Relaxed structures from a DFT study of the fcc Ir(111) / D023 Al3Zr(114) junction

They can include metastable forms and reference structures, such as a clean host or a free molecule. Learned potentials proposed many of the starting structures, and made any amorphous part.

The stack (87 Al, 140 Ir and 29 Zr atoms), relaxed in r2SCAN under constraints:
256
Lattice="10.7809 0 0 4.2867 16.4267 0 0 0 34" pbc="T T F"
Ir 2.69 1.575 6.5
Ir 5.385 1.575 6.5
Ir 8.08 1.575 6.5
Ir 10.775 1.575 6.5
Ir 1.377 3.922 6.5
Ir 4.072 3.922 6.5
Ir 6.767 3.922 6.5
Ir 9.463 3.922 6.5
Ir 2.759 6.269 6.5
Ir 5.455 6.269 6.5
Ir 8.15 6.269 6.5
Ir 10.845 6.269 6.5
Ir 4.142 8.615 6.5
Ir 6.837 8.615 6.5
Ir 9.532 8.615 6.5
Ir 12.228 8.615 6.5
Ir 5.524 10.962 6.5
Ir 8.22 10.962 6.5
Ir 10.915 10.962 6.5
Ir 13.61 10.962 6.5
Ir 4.212 13.309 6.5
Ir 6.907 13.309 6.5
Ir 9.602 13.309 6.5
Ir 12.297 13.309 6.5
Ir 5.594 15.655 6.5
Ir 8.289 15.655 6.5
Ir 10.984 15.655 6.5
Ir 13.68 15.655 6.5
Ir 1.336 0.791 8.727
Ir 4.031 0.791 8.727
Ir 6.727 0.791 8.727
Ir 9.422 0.791 8.727
Ir 2.719 3.137 8.727
Ir 5.414 3.137 8.727
Ir 8.109 3.137 8.727
Ir 10.804 3.137 8.727
Ir 4.101 5.484 8.727
Ir 6.796 5.484 8.727
Ir 9.492 5.484 8.727
Ir 12.187 5.484 8.727
Ir 2.788 7.831 8.727
Ir 5.484 7.831 8.727
Ir 8.179 7.831 8.727
Ir 10.874 7.831 8.727
Ir 4.171 10.177 8.727
Ir 6.866 10.177 8.727
Ir 9.561 10.177 8.727
Ir 12.257 10.177 8.727
Ir 5.553 12.524 8.727
Ir 8.249 12.524 8.727
Ir 10.944 12.524 8.727
Ir 13.639 12.524 8.727
Ir 4.241 14.871 8.727
Ir 6.936 14.871 8.727
Ir 9.631 14.871 8.727
Ir 12.326 14.871 8.727
Ir 2.672 0.001 10.933
Ir 5.37 0 10.919
Ir 8.072 0.002 10.932
Ir 10.759 0.003 10.938
Ir 1.36 2.351 10.931
Ir 4.059 2.356 10.908
Ir 6.763 2.359 10.919
Ir 9.456 2.356 10.934
Ir 2.748 4.7 10.931
Ir 5.446 4.706 10.916
Ir 8.141 4.705 10.922
Ir 10.833 4.7 10.939
Ir 9.525 7.049 10.948
Ir 12.216 7.047 10.926
Ir 4.13 7.051 10.925
Ir 6.832 7.051 10.933
Ir 2.809 9.394 10.935
Ir 5.511 9.39 10.932
Ir 8.212 9.394 10.944
Ir 10.899 9.391 10.938
Ir 4.197 11.734 10.925
Ir 6.901 11.742 10.937
Ir 9.589 11.737 10.948
Ir 12.279 11.737 10.925
Ir 5.587 14.09 10.941
Ir 8.281 14.082 10.927
Ir 10.979 14.085 10.934
Ir 13.67 14.084 10.93
Ir 2.718 1.571 13.124
Ir 5.388 1.573 13.085
Ir 8.103 1.572 13.131
Ir 1.402 3.92 13.15
Ir 4.095 3.919 13.13
Ir 6.781 3.92 13.145
Ir 5.465 6.265 13.124
Ir 4.14 8.613 13.148
Ir 5.549 10.964 13.127
Ir 4.228 13.294 13.126
Ir 10.988 15.652 13.147
Ir 10.798 1.561 13.168
Ir 9.482 3.925 13.154
Ir 2.773 6.268 13.159
Ir 8.174 6.26 13.166
Ir 10.891 6.271 13.16
Ir 6.86 8.602 13.151
Ir 9.546 8.612 13.198
Ir 12.242 8.594 13.171
Ir 10.922 10.937 13.176
Ir 8.237 10.955 13.2
Ir 13.607 10.953 13.153
Ir 6.95 13.31 13.165
Ir 9.623 13.306 13.171
Ir 12.31 13.29 13.157
Ir 5.604 15.649 13.185
Ir 8.299 15.619 13.158
Ir 13.695 15.624 13.168
Ir 4.061 0.783 15.297
Ir 6.74 0.852 15.296
Ir 4.143 5.469 15.314
Ir 5.494 7.844 15.343
Ir 5.571 12.53 15.314
Ir 9.415 0.743 15.436
Ir 1.361 0.846 15.431
Ir 2.771 3.09 15.429
Ir 5.43 3.115 15.416
Ir 10.797 3.122 15.384
Ir 8.13 3.162 15.375
Ir 9.54 5.482 15.377
Ir 4.201 10.242 15.356
Ir 6.836 10.157 15.366
Ir 12.268 10.166 15.434
Ir 10.978 12.492 15.358
Ir 12.334 14.876 15.39
Ir 6.804 5.46 15.462
Ir 2.815 7.825 15.541
Ir 8.152 7.795 15.455
Ir 10.892 7.821 15.452
Ir 9.555 10.161 15.514
Ir 8.298 12.534 15.541
Ir 13.667 12.537 15.538
Ir 4.216 14.857 15.477
Ir 6.907 14.887 15.479
Ir 9.674 14.901 15.533
Ir 1.471 5.433 15.566
Al 9.382 2.253 17.35
Al 4.212 2.062 17.41
Al 5.346 4.61 17.408
Al 8.01 10.892 17.444
Al 4.477 11.846 17.447
Al 6.768 13.286 17.407
Al 8.175 15.797 17.425
Al 3.111 6.224 17.494
Al 10.947 6.186 17.498
Al 6.604 7.226 17.451
Al 9.373 8.465 17.482
Al 12.263 11.584 17.475
Al 10.143 13.423 17.478
Al 13.441 14.102 17.533
Zr 1.416 3.425 17.614
Al 12.133 8.724 17.554
Zr 4.329 8.968 17.592
Zr 4.779 16.266 17.607
Zr 11.48 16.306 17.573
Zr 8.322 4.969 17.671
Al 4.058 3.478 19.819
Zr 5.044 6.156 19.844
Al 11.267 10.306 19.843
Zr 6.383 11.639 19.849
Al 6.935 14.474 19.85
Al 9.861 15.102 19.83
Al 6.369 1.387 19.916
Al 10.04 4.745 19.903
Al 7.826 6.808 19.932
Al 8.471 9.607 19.873
Al 3.446 10.901 19.904
Al 9.149 12.303 19.864
Al 4.18 13.685 19.939
Al 13.011 15.726 19.865
Zr 3.569 0.715 19.951
Al 7.053 4.068 19.983
Al 2.031 5.476 20.001
Zr 10.579 7.572 20.012
Al 2.755 8.19 19.97
Zr 11.93 13.063 19.95
Zr 9.216 2.06 20.076
Al 5.635 8.903 20.059
Al 1.341 2.651 20.31
Al 0.673 0.017 20.372
Zr 5.787 2.984 22.221
Zr 7.259 8.441 22.238
Zr 8.646 13.951 22.189
Al 5.022 0.268 22.324
Al 7.859 0.953 22.331
Al 8.574 3.693 22.341
Al 3.559 5.078 22.32
Al 6.417 5.741 22.334
Al 9.305 6.436 22.324
Al 12.207 7.128 22.311
Al 4.28 7.789 22.347
Al 10.01 9.201 22.285
Al 4.973 10.56 22.318
Al 7.831 11.235 22.319
Al 10.7 11.916 22.272
Al 13.6 12.578 22.283
Al 5.693 13.279 22.307
Al 11.415 14.649 22.288
Al 10.697 1.656 22.442
Al 2.869 2.318 22.421
Zr 11.358 4.429 22.433
Zr 12.781 9.888 22.36
Zr 14.2 15.332 22.436
Al 6.463 16.011 22.446
Zr 8.045 5.305 24.629
Zr 9.474 10.78 24.629
Zr 10.903 16.256 24.629
Al 9.402 0.539 24.685
Zr 1.407 1.249 24.742
Al 4.369 1.91 24.685
Al 7.24 2.591 24.69
Al 10.116 3.277 24.685
Al 2.212 3.963 24.681
Al 5.083 4.644 24.686
Al 10.831 6.015 24.685
Zr 2.836 6.725 24.742
Al 5.798 7.385 24.685
Al 8.669 8.067 24.69
Al 11.545 8.753 24.685
Al 3.641 9.438 24.681
Al 6.512 10.12 24.686
Al 12.26 11.49 24.685
Zr 4.264 12.2 24.742
Al 7.227 12.861 24.685
Al 10.098 13.543 24.69
Al 12.974 14.228 24.685
Al 5.07 14.914 24.681
Al 7.941 15.595 24.686
Al 0.137 0.125 27.044
Al 3.013 0.81 27.039
Al 5.885 1.492 27.045
Zr 8.847 2.153 26.988
Al 0.851 2.863 27.044
Al 6.599 4.233 27.043
Al 9.471 4.915 27.049
Al 1.566 5.6 27.044
Al 4.442 6.286 27.039
Al 7.314 6.968 27.045
Zr 10.276 7.628 26.988
Al 2.28 8.338 27.044
Al 8.028 9.709 27.043
Al 10.899 10.39 27.049
Al 2.995 11.076 27.044
Al 5.871 11.762 27.039
Al 8.743 12.443 27.045
Zr 11.705 13.104 26.988
Al 3.709 13.814 27.044
Al 9.457 15.184 27.043
Al 12.328 15.866 27.049
Zr 3.637 3.573 27.101
Zr 5.066 9.048 27.101
Zr 6.495 14.524 27.101

The stack (87 Al, 140 Ir and 29 Zr atoms), relaxed in r2SCAN under constraints:
256
Lattice="10.7809 0 0 4.2867 16.4267 0 0 0 34" pbc="T T F"
Ir 2.69 1.575 6.5
Ir 5.385 1.575 6.5
Ir 8.08 1.575 6.5
Ir 10.775 1.575 6.5
Ir 1.377 3.922 6.5
Ir 4.072 3.922 6.5
Ir 6.767 3.922 6.5
Ir 9.463 3.922 6.5
Ir 2.759 6.269 6.5
Ir 5.455 6.269 6.5
Ir 8.15 6.269 6.5
Ir 10.845 6.269 6.5
Ir 4.142 8.615 6.5
Ir 6.837 8.615 6.5
Ir 9.532 8.615 6.5
Ir 12.228 8.615 6.5
Ir 5.524 10.962 6.5
Ir 8.22 10.962 6.5
Ir 10.915 10.962 6.5
Ir 13.61 10.962 6.5
Ir 4.212 13.309 6.5
Ir 6.907 13.309 6.5
Ir 9.602 13.309 6.5
Ir 12.297 13.309 6.5
Ir 5.594 15.655 6.5
Ir 8.289 15.655 6.5
Ir 10.984 15.655 6.5
Ir 13.68 15.655 6.5
Ir 1.336 0.791 8.727
Ir 4.031 0.791 8.727
Ir 6.727 0.791 8.727
Ir 9.422 0.791 8.727
Ir 2.719 3.137 8.727
Ir 5.414 3.137 8.727
Ir 8.109 3.137 8.727
Ir 10.804 3.137 8.727
Ir 4.101 5.484 8.727
Ir 6.796 5.484 8.727
Ir 9.492 5.484 8.727
Ir 12.187 5.484 8.727
Ir 2.788 7.831 8.727
Ir 5.484 7.831 8.727
Ir 8.179 7.831 8.727
Ir 10.874 7.831 8.727
Ir 4.171 10.177 8.727
Ir 6.866 10.177 8.727
Ir 9.561 10.177 8.727
Ir 12.257 10.177 8.727
Ir 5.553 12.524 8.727
Ir 8.249 12.524 8.727
Ir 10.944 12.524 8.727
Ir 13.639 12.524 8.727
Ir 4.241 14.871 8.727
Ir 6.936 14.871 8.727
Ir 9.631 14.871 8.727
Ir 12.326 14.871 8.727
Ir 2.684 0.01 10.94
Ir 10.77 0.006 10.942
Ir 6.757 2.349 10.937
Ir 1.362 2.351 10.941
Ir 4.06 2.353 10.936
Ir 9.451 2.352 10.944
Ir 2.749 4.696 10.922
Ir 5.449 4.699 10.926
Ir 8.14 4.698 10.931
Ir 10.829 4.696 10.938
Ir 4.131 7.041 10.932
Ir 6.83 7.047 10.925
Ir 9.524 7.036 10.921
Ir 12.216 7.039 10.936
Ir 2.81 9.391 10.939
Ir 5.504 9.398 10.926
Ir 8.199 9.39 10.907
Ir 10.905 9.381 10.916
Ir 4.183 11.74 10.936
Ir 6.885 11.746 10.916
Ir 9.594 11.742 10.916
Ir 12.283 11.74 10.937
Ir 5.583 14.09 10.935
Ir 8.283 14.098 10.936
Ir 10.984 14.092 10.925
Ir 13.666 14.081 10.925
Ir 12.358 16.424 10.931
Ir 5.38 0.011 10.951
Ir 8.098 1.551 13.145
Ir 1.408 3.918 13.144
Ir 4.101 3.919 13.146
Ir 5.488 6.274 13.142
Ir 4.162 8.613 13.138
Ir 9.525 8.596 13.094
Ir 10.931 10.926 13.121
Ir 5.516 10.967 13.131
Ir 8.225 10.954 13.091
Ir 6.927 13.312 13.139
Ir 9.659 13.309 13.107
Ir 13.714 15.629 13.14
Ir 2.707 1.557 13.172
Ir 5.39 1.575 13.18
Ir 10.788 1.559 13.188
Ir 6.792 3.906 13.157
Ir 9.482 3.909 13.181
Ir 2.794 6.261 13.158
Ir 8.166 6.259 13.157
Ir 10.853 6.255 13.164
Ir 6.837 8.616 13.152
Ir 12.229 8.608 13.169
Ir 13.606 10.958 13.196
Ir 4.224 13.312 13.151
Ir 12.335 13.29 13.183
Ir 11.012 15.638 13.188
Ir 5.632 15.657 13.188
Ir 8.306 15.659 13.188
Ir 2.758 3.179 15.349
Ir 6.835 5.456 15.346
Ir 9.514 10.137 15.289
Ir 4.16 10.182 15.348
Ir 8.32 12.504 15.254
Ir 9.365 0.729 15.434
Ir 6.748 0.79 15.359
Ir 8.149 3.09 15.417
Ir 5.452 3.153 15.395
Ir 10.837 3.19 15.389
Ir 1.439 5.512 15.45
Ir 4.163 5.498 15.407
Ir 2.791 7.81 15.358
Ir 8.186 7.85 15.395
Ir 10.812 7.817 15.366
Ir 6.871 10.27 15.38
Ir 5.55 12.522 15.387
Ir 10.948 12.468 15.362
Ir 4.255 14.849 15.356
Ir 9.689 14.812 15.386
Ir 1.331 0.807 15.507
Ir 9.483 5.477 15.547
Ir 5.494 7.836 15.506
Ir 6.997 14.831 15.542
Ir 4.056 0.821 15.582
Ir 12.18 10.106 15.574
Ir 12.342 14.849 15.567
Ir 13.641 12.5 15.828
Al 5.623 1.758 17.429
Al 3.005 4.738 17.395
Al 5.682 6.134 17.431
Al 3.964 8.67 17.39
Al 5.642 15.599 17.437
Al 2.55 1.919 17.467
Al 7.963 4.385 17.48
Al 10.949 4.711 17.499
Al 10.228 10.709 17.518
Al 4.761 11.39 17.479
Zr 7.386 12.64 17.535
Al 8.695 15.652 17.488
Al 7.804 0.026 17.553
Zr 10.315 1.793 17.568
Al 9.114 6.988 17.567
Zr 12.076 7.585 17.59
Zr 6.963 9.053 17.603
Al 14.049 14.207 17.6
Al 12.941 11.016 17.696
Zr 11.009 13.627 17.724
Al 6.667 3.021 19.802
Al 4.576 5.012 19.826
Al 6.099 10.654 19.847
Zr 5.963 0.239 19.938
Al 3.904 2.307 19.884
Al 9.625 3.659 19.891
Zr 1.822 4.264 19.882
Zr 7.38 5.771 19.944
Al 10.442 6.402 19.922
Al 5.369 7.805 19.858
Al 3.876 12.556 19.913
Al 9.212 14.022 19.917
Al 7.341 16.02 19.879
Al 8.949 0.93 20.015
Al 0.985 1.57 20.005
Al 8.286 8.462 19.982
Al 11.134 9.121 19.981
Zr 3.354 9.783 19.951
Zr 8.89 11.23 20.044
Al 11.828 11.8 20.001
Al 12.575 14.668 19.987
Zr 4.642 15.259 20.017
Al 2.468 7.074 20.054
Al 6.661 13.314 20.146
Zr 2.628 1.173 22.243
Zr 4.109 6.634 22.218
Al 5.405 1.871 22.263
Zr 8.172 2.595 22.336
Al 11.163 3.249 22.306
Al 3.257 3.93 22.316
Al 6.125 4.606 22.256
Al 9.043 5.279 22.256
Al 11.897 5.958 22.331
Al 6.868 7.339 22.284
Al 12.622 8.72 22.343
Al 4.722 9.382 22.335
Al 7.568 10.085 22.306
Al 10.487 10.75 22.295
Al 13.326 11.438 22.332
Zr 5.471 12.088 22.286
Al 8.254 12.819 22.338
Zr 11.03 13.536 22.288
Al 14.006 14.182 22.337
Al 8.944 15.561 22.267
Al 11.862 16.249 22.272
Al 10.441 0.498 22.362
Zr 9.648 8.045 22.373
Al 6.093 14.878 22.383
Zr 4.883 3.482 24.603
Zr 6.312 8.957 24.603
Zr 7.741 14.433 24.603
Al 1.206 0.087 24.658
Al 4.077 0.768 24.664
Al 6.954 1.454 24.659
Al 9.83 2.139 24.654
Al 1.921 2.821 24.66
Al 7.668 4.192 24.659
Zr 10.454 4.902 24.715
Al 2.635 5.562 24.658
Al 5.506 6.244 24.664
Al 8.383 6.929 24.659
Al 11.259 7.615 24.654
Al 3.349 8.297 24.66
Al 9.097 9.667 24.659
Zr 11.883 10.377 24.715
Al 4.064 11.038 24.658
Al 6.935 11.719 24.664
Al 9.812 12.405 24.659
Al 12.688 13.091 24.654
Al 4.778 13.772 24.66
Al 10.526 15.143 24.659
Zr 13.311 15.853 24.715
Zr 5.684 0.329 26.961
Al 8.47 1.039 27.018
Al 3.436 2.41 27.017
Al 6.308 3.092 27.023
Al 9.184 3.777 27.018
Al 1.279 4.463 27.013
Al 4.151 5.144 27.019
Zr 7.113 5.805 26.961
Al 9.899 6.515 27.018
Al 4.865 7.886 27.017
Al 7.737 8.567 27.023
Al 10.613 9.253 27.018
Al 2.708 9.938 27.013
Al 5.58 10.62 27.019
Zr 8.542 11.281 26.961
Al 11.327 11.991 27.018
Al 6.294 13.361 27.017
Al 9.166 14.043 27.023
Al 12.042 14.728 27.018
Al 4.137 15.414 27.013
Al 7.009 16.096 27.019
Zr 0.474 1.749 27.074
Zr 1.903 7.225 27.074
Zr 3.332 12.701 27.074

One of the parted halves (140 Ir atoms), relaxed in r2SCAN with the first 56 atoms held:
140
Lattice="10.7809 0 0 4.2867 16.4267 0 0 0 34" pbc="T T F"
Ir 2.69 1.575 6.5
Ir 5.385 1.575 6.5
Ir 8.08 1.575 6.5
Ir 10.775 1.575 6.5
Ir 1.377 3.922 6.5
Ir 4.072 3.922 6.5
Ir 6.767 3.922 6.5
Ir 9.463 3.922 6.5
Ir 2.759 6.269 6.5
Ir 5.455 6.269 6.5
Ir 8.15 6.269 6.5
Ir 10.845 6.269 6.5
Ir 4.142 8.615 6.5
Ir 6.837 8.615 6.5
Ir 9.532 8.615 6.5
Ir 12.228 8.615 6.5
Ir 5.524 10.962 6.5
Ir 8.22 10.962 6.5
Ir 10.915 10.962 6.5
Ir 13.61 10.962 6.5
Ir 4.212 13.309 6.5
Ir 6.907 13.309 6.5
Ir 9.602 13.309 6.5
Ir 12.297 13.309 6.5
Ir 5.594 15.655 6.5
Ir 8.289 15.655 6.5
Ir 10.984 15.655 6.5
Ir 13.68 15.655 6.5
Ir 1.336 0.791 8.727
Ir 4.031 0.791 8.727
Ir 6.727 0.791 8.727
Ir 9.422 0.791 8.727
Ir 2.719 3.137 8.727
Ir 5.414 3.137 8.727
Ir 8.109 3.137 8.727
Ir 10.804 3.137 8.727
Ir 4.101 5.484 8.727
Ir 6.796 5.484 8.727
Ir 9.492 5.484 8.727
Ir 12.187 5.484 8.727
Ir 2.788 7.831 8.727
Ir 5.484 7.831 8.727
Ir 8.179 7.831 8.727
Ir 10.874 7.831 8.727
Ir 4.171 10.177 8.727
Ir 6.866 10.177 8.727
Ir 9.561 10.177 8.727
Ir 12.257 10.177 8.727
Ir 5.553 12.524 8.727
Ir 8.249 12.524 8.727
Ir 10.944 12.524 8.727
Ir 13.639 12.524 8.727
Ir 4.241 14.871 8.727
Ir 6.936 14.871 8.727
Ir 9.631 14.871 8.727
Ir 12.326 14.871 8.727
Ir 2.679 0.005 10.941
Ir 5.374 0.005 10.942
Ir 8.069 0.005 10.941
Ir 10.765 0.005 10.941
Ir 1.366 2.352 10.941
Ir 4.061 2.352 10.941
Ir 6.757 2.352 10.942
Ir 9.452 2.352 10.941
Ir 2.749 4.699 10.941
Ir 5.444 4.699 10.942
Ir 8.139 4.699 10.941
Ir 10.834 4.699 10.941
Ir 4.131 7.046 10.941
Ir 6.826 7.045 10.942
Ir 9.522 7.045 10.942
Ir 12.217 7.045 10.942
Ir 2.819 9.392 10.942
Ir 5.514 9.392 10.942
Ir 8.209 9.392 10.942
Ir 10.904 9.392 10.942
Ir 4.201 11.739 10.942
Ir 6.896 11.739 10.942
Ir 9.592 11.738 10.942
Ir 12.287 11.738 10.942
Ir 5.584 14.085 10.942
Ir 8.279 14.085 10.941
Ir 10.974 14.085 10.942
Ir 13.669 14.085 10.942
Ir 2.708 1.566 13.164
Ir 5.403 1.567 13.165
Ir 8.098 1.567 13.165
Ir 10.794 1.566 13.164
Ir 1.395 3.913 13.164
Ir 4.09 3.913 13.164
Ir 6.785 3.914 13.165
Ir 9.481 3.913 13.164
Ir 2.778 6.26 13.164
Ir 5.473 6.26 13.165
Ir 8.168 6.26 13.165
Ir 10.864 6.26 13.165
Ir 4.161 8.607 13.165
Ir 6.856 8.607 13.165
Ir 9.551 8.607 13.165
Ir 12.247 8.607 13.165
Ir 5.543 10.953 13.165
Ir 8.239 10.953 13.165
Ir 10.934 10.953 13.166
Ir 13.629 10.953 13.165
Ir 4.231 13.3 13.166
Ir 6.926 13.3 13.165
Ir 9.621 13.3 13.165
Ir 12.317 13.3 13.165
Ir 5.613 15.646 13.164
Ir 8.308 15.647 13.164
Ir 11.003 15.647 13.165
Ir 13.699 15.647 13.164
Ir 1.358 0.782 15.344
Ir 4.053 0.782 15.345
Ir 6.748 0.782 15.345
Ir 9.443 0.782 15.345
Ir 2.74 3.128 15.344
Ir 5.435 3.129 15.345
Ir 8.13 3.129 15.344
Ir 10.825 3.128 15.344
Ir 4.123 5.475 15.345
Ir 6.818 5.475 15.345
Ir 9.513 5.475 15.345
Ir 12.209 5.475 15.344
Ir 2.81 7.821 15.345
Ir 5.505 7.822 15.345
Ir 8.201 7.822 15.345
Ir 10.896 7.821 15.345
Ir 4.193 10.169 15.345
Ir 6.888 10.169 15.345
Ir 9.584 10.169 15.346
Ir 12.279 10.169 15.346
Ir 5.576 12.516 15.346
Ir 8.271 12.516 15.345
Ir 10.966 12.516 15.346
Ir 13.661 12.515 15.345
Ir 4.262 14.862 15.345
Ir 6.958 14.862 15.345
Ir 9.653 14.862 15.345
Ir 12.348 14.863 15.345

One of the parted halves (90 Al and 30 Zr atoms), relaxed in r2SCAN with the first 48 atoms held:
120
Lattice="10.7809 0 0 4.2867 16.4267 0 0 0 34" pbc="T T F"
Al 5.985 0.097 24.727
Zr 8.771 0.807 24.671
Al 0.952 1.468 24.728
Al 3.823 2.149 24.722
Al 6.7 2.835 24.727
Al 9.576 3.52 24.732
Al 1.666 4.202 24.726
Al 7.414 5.573 24.727
Zr 10.199 6.283 24.671
Al 2.381 6.943 24.728
Al 5.252 7.625 24.722
Al 8.128 8.31 24.727
Al 11.005 8.996 24.732
Al 3.095 9.678 24.726
Al 8.843 11.048 24.727
Zr 11.628 11.758 24.671
Al 3.81 12.419 24.728
Al 6.681 13.1 24.722
Al 9.557 13.786 24.727
Al 12.434 14.472 24.732
Al 4.524 15.153 24.726
Zr 4.629 4.863 24.784
Zr 6.057 10.338 24.784
Zr 7.486 15.814 24.784
Zr 7.969 3.959 27.03
Zr 9.398 9.435 27.03
Zr 10.827 14.91 27.03
Al 4.469 0.511 27.086
Al 7.345 1.197 27.091
Al 10.217 1.879 27.085
Zr 2.398 2.539 27.142
Al 5.184 3.249 27.086
Al 10.931 4.62 27.087
Al 3.022 5.301 27.081
Al 5.898 5.987 27.086
Al 8.774 6.673 27.091
Al 11.646 7.354 27.085
Zr 3.827 8.015 27.142
Al 6.613 8.725 27.086
Al 12.36 10.095 27.087
Al 4.451 10.777 27.081
Al 7.327 11.463 27.086
Al 10.203 12.148 27.091
Al 13.075 12.83 27.085
Zr 5.256 13.49 27.142
Al 8.041 14.2 27.086
Al 13.789 15.571 27.087
Al 5.88 16.253 27.081
Al 0.514 1.594 17.417
Al 1.23 4.304 17.412
Al 1.944 7.07 17.417
Al 2.66 9.78 17.411
Al 3.374 12.543 17.413
Al 4.087 15.254 17.415
Al 9.202 3.61 17.478
Al 10.634 9.085 17.48
Al 12.061 14.56 17.48
Al 4.25 4.957 17.569
Al 5.67 10.436 17.563
Al 7.113 15.907 17.573
Zr 3.301 2.285 17.671
Zr 4.729 7.76 17.671
Zr 6.158 13.235 17.671
Al 5.543 0.248 17.776
Zr 8.485 0.872 17.774
Al 6.244 2.912 17.78
Al 6.97 5.723 17.778
Zr 9.915 6.349 17.773
Al 7.669 8.388 17.78
Al 8.396 11.199 17.779
Zr 11.345 11.823 17.774
Al 9.101 13.861 17.778
Al 9.786 2.005 19.942
Al 10.494 4.713 19.939
Zr 2.488 5.443 19.929
Al 11.216 7.481 19.942
Al 11.923 10.188 19.94
Zr 3.917 10.919 19.93
Al 12.644 12.956 19.942
Al 13.351 15.665 19.941
Zr 5.346 16.394 19.929
Al 3.976 0.653 20.037
Al 6.877 1.315 20.039
Al 1.817 2.694 19.97
Al 4.685 3.369 20.036
Al 5.405 6.128 20.037
Al 8.307 6.79 20.039
Al 3.246 8.169 19.971
Al 6.113 8.845 20.036
Al 6.832 11.602 20.037
Al 9.737 12.265 20.039
Al 4.672 13.645 19.968
Al 7.541 14.318 20.037
Zr 7.687 4.028 20.094
Zr 9.115 9.503 20.093
Zr 10.544 14.978 20.094
Zr 11.004 3.13 22.268
Al 6.034 4.478 22.35
Zr 12.434 8.605 22.269
Zr 13.863 14.081 22.268
Al 8.892 15.429 22.35
Al 10.408 0.36 22.382
Al 2.474 1.046 22.371
Al 8.236 2.415 22.368
Al 3.187 3.791 22.373
Al 8.95 5.152 22.368
Al 11.838 5.835 22.382
Al 3.903 6.522 22.372
Al 9.665 7.891 22.368
Al 4.616 9.266 22.374
Al 7.464 9.953 22.35
Al 10.379 10.628 22.369
Al 13.267 11.311 22.382
Al 5.332 11.998 22.372
Al 11.094 13.366 22.368
Al 6.045 14.742 22.373
Al 11.808 16.103 22.368
Zr 5.454 1.704 22.457
Zr 6.883 7.179 22.457
Zr 8.312 12.655 22.457
